Relaxed crystal structures

CaTe (P63/mmc), relaxed in r2SCAN:
{"group": "P6_3/mmc", "cell": {"a": 4.457, "c": 7.636}, "sites": [["Ca", "2a", 0, 0, 0], ["Te", "2c", "1/3", "2/3", 0.25]]}

CaSe (P63/mmc), relaxed in r2SCAN:
{"group": "P6_3/mmc", "cell": {"a": 4.131, "c": 7.165}, "sites": [["Ca", "2a", 0, 0, 0], ["Se", "2c", "1/3", "2/3", 0.25]]}

NaI (P63/mmc), relaxed in r2SCAN:
{"group": "P6_3/mmc", "cell": {"a": 4.508, "c": 7.661}, "sites": [["Na", "2a", 0, 0, 0], ["I", "2c", "1/3", "2/3", 0.25]]}
